Relaxed structures: Im-3m Li(100) on P4/mmm NbRu(101)

6 cells of Li(100) on 5 of NbRu(101), with [02-1] along [12-1]; the film is strained by −2.2% and −2.2% in the plane and +4.3% along its normal. The learned potential PET-MAD placed the film on the substrate, for up to three pairs of terminations. DFT then relaxed up to 6 Å on each side of the interface, with the rest of the substrate held and the rest of the film rigid, and the same atoms of each slab alone.

The interface (Li42Nb30Ru30), relaxed in r2SCAN+rVV10:
102
Lattice="-6.0773 4.559 0 -3.0387 -9.118 0 0 0 38.4" pbc="T T F"
Nb -6.076 -6.012 7.248
Nb -3.038 -6.012 7.248
Nb -6.076 -1.453 7.248
Nb -3.038 -1.453 7.248
Nb -6.076 3.106 7.248
Ru -7.59 -3.727 7.48
Ru -4.551 -3.727 7.48
Ru -1.513 -3.727 7.48
Ru -4.551 0.832 7.48
Ru -1.513 0.832 7.48
Ru -4.559 -6.008 9.464
Ru -7.598 -1.449 9.464
Ru -4.559 -1.449 9.464
Ru -1.52 -1.449 9.464
Ru -4.559 3.11 9.464
Nb -3.036 -8.295 9.551
Nb -6.075 -3.736 9.551
Nb -3.036 -3.736 9.551
Nb -6.075 0.823 9.551
Nb -3.036 0.823 9.551
Nb -6.077 -6.076 11.796
Nb -3.039 -6.076 11.796
Ru -7.597 -3.796 11.796
Ru -4.558 -3.796 11.796
Ru -1.519 -3.796 11.796
Nb -6.077 -1.517 11.796
Nb -3.039 -1.517 11.796
Ru -4.558 0.763 11.796
Ru -1.519 0.763 11.796
Nb -6.077 3.042 11.796
Ru -4.55 -6.18 13.944
Ru -1.502 -1.685 13.944
Ru -4.563 3.009 13.889
Nb -3.232 -8.552 14.112
Nb -2.737 -4.121 14.068
Nb -6.027 -4.038 14.064
Nb -5.996 0.408 14.083
Nb -3.216 0.514 14.102
Ru -7.58 -1.987 14.223
Ru -4.487 -2.002 14.2
Nb -6.093 -6.691 16.165
Nb -5.934 2.363 16.161
Ru -7.579 -4.289 16.307
Ru -4.516 -4.294 16.337
Nb -2.855 -2.124 16.317
Nb -3.148 -6.607 16.359
Nb -6.038 -2.042 16.418
Ru -1.482 0.11 16.448
Ru -4.486 0.049 16.494
Ru -7.546 0.074 16.517
Ru -4.516 2.456 18.413
Ru -4.537 -6.69 18.48
Ru -7.573 -2.164 18.518
Ru -4.493 -2.154 18.504
Ru -1.449 -2.139 18.485
Nb -9.066 -4.436 18.561
Nb -6.014 -4.429 18.562
Nb -2.983 -4.401 18.698
Nb -6.031 0.201 18.728
Nb -3.027 0.178 18.659
Li -6.101 -6.633 20.669
Li -6.052 -2.059 20.718
Li -2.951 -2.116 20.674
Li -5.98 2.447 20.718
Li -3.098 -6.63 20.756
Li -7.554 -4.277 21.013
Li -1.437 0.172 21.032
Li -4.559 -4.278 21.231
Li -1.463 -4.365 21.405
Li -4.418 0.129 21.428
Li -2.515 -1.673 23.403
Li -6.086 3.828 23.375
Li -6.259 -5.236 23.487
Li -7.935 -2.723 23.501
Li -2.235 1.335 23.5
Li -5.135 -2.247 23.613
Li -3.099 -4.765 23.828
Li -5.878 0.88 23.86
Li -3.639 -7.365 25.902
Li -5.159 -4.326 25.902
Li -2.12 -2.806 25.902
Li -6.678 -1.286 25.902
Li -3.639 0.233 25.902
Li -5.159 3.273 25.902
Li -5.92 -6.602 27.659
Li -2.882 -5.082 27.659
Li -7.44 -3.562 27.659
Li -4.401 -2.042 27.659
Li -1.362 -0.523 27.659
Li -5.92 0.997 27.659
Li -3.642 -7.356 29.43
Li -5.162 -4.316 29.43
Li -2.123 -2.797 29.43
Li -6.681 -1.277 29.43
Li -3.642 0.243 29.43
Li -5.162 3.282 29.43
Li -5.925 -6.594 31.347
Li -2.886 -5.074 31.347
Li -7.444 -3.555 31.347
Li -4.405 -2.035 31.347
Li -1.367 -0.515 31.347
Li -5.925 1.004 31.347

The strained slab of Im-3m Li(100) alone (Li42), relaxed in r2SCAN+rVV10:
42
Lattice="-6.0773 4.559 0 -3.0387 -9.118 0 0 0 24" pbc="T T F"
Li -5.966 -6.576 6.373
Li -2.927 -5.056 6.373
Li -7.485 -3.537 6.373
Li -4.446 -2.017 6.373
Li -1.408 -0.497 6.373
Li -5.966 1.022 6.373
Li -3.686 -7.337 8.331
Li -5.205 -4.298 8.331
Li -2.166 -2.778 8.331
Li -6.724 -1.258 8.331
Li -3.686 0.261 8.331
Li -5.205 3.301 8.331
Li -5.964 -6.579 10.185
Li -2.925 -5.06 10.185
Li -7.483 -3.54 10.185
Li -4.444 -2.02 10.185
Li -1.406 -0.501 10.185
Li -5.964 1.019 10.185
Li -3.684 -7.341 11.999
Li -5.203 -4.302 11.999
Li -2.164 -2.782 11.999
Li -6.722 -1.262 11.999
Li -3.684 0.257 11.999
Li -5.203 3.297 11.999
Li -5.965 -6.577 13.757
Li -2.926 -5.058 13.757
Li -7.484 -3.538 13.757
Li -4.446 -2.018 13.757
Li -1.407 -0.499 13.757
Li -5.965 1.021 13.757
Li -3.687 -7.332 15.528
Li -5.206 -4.292 15.528
Li -2.168 -2.772 15.528
Li -6.726 -1.253 15.528
Li -3.687 0.267 15.528
Li -5.206 3.306 15.528
Li -5.969 -6.57 17.445
Li -2.931 -5.05 17.445
Li -7.489 -3.53 17.445
Li -4.45 -2.011 17.445
Li -1.411 -0.491 17.445
Li -5.97 1.029 17.445
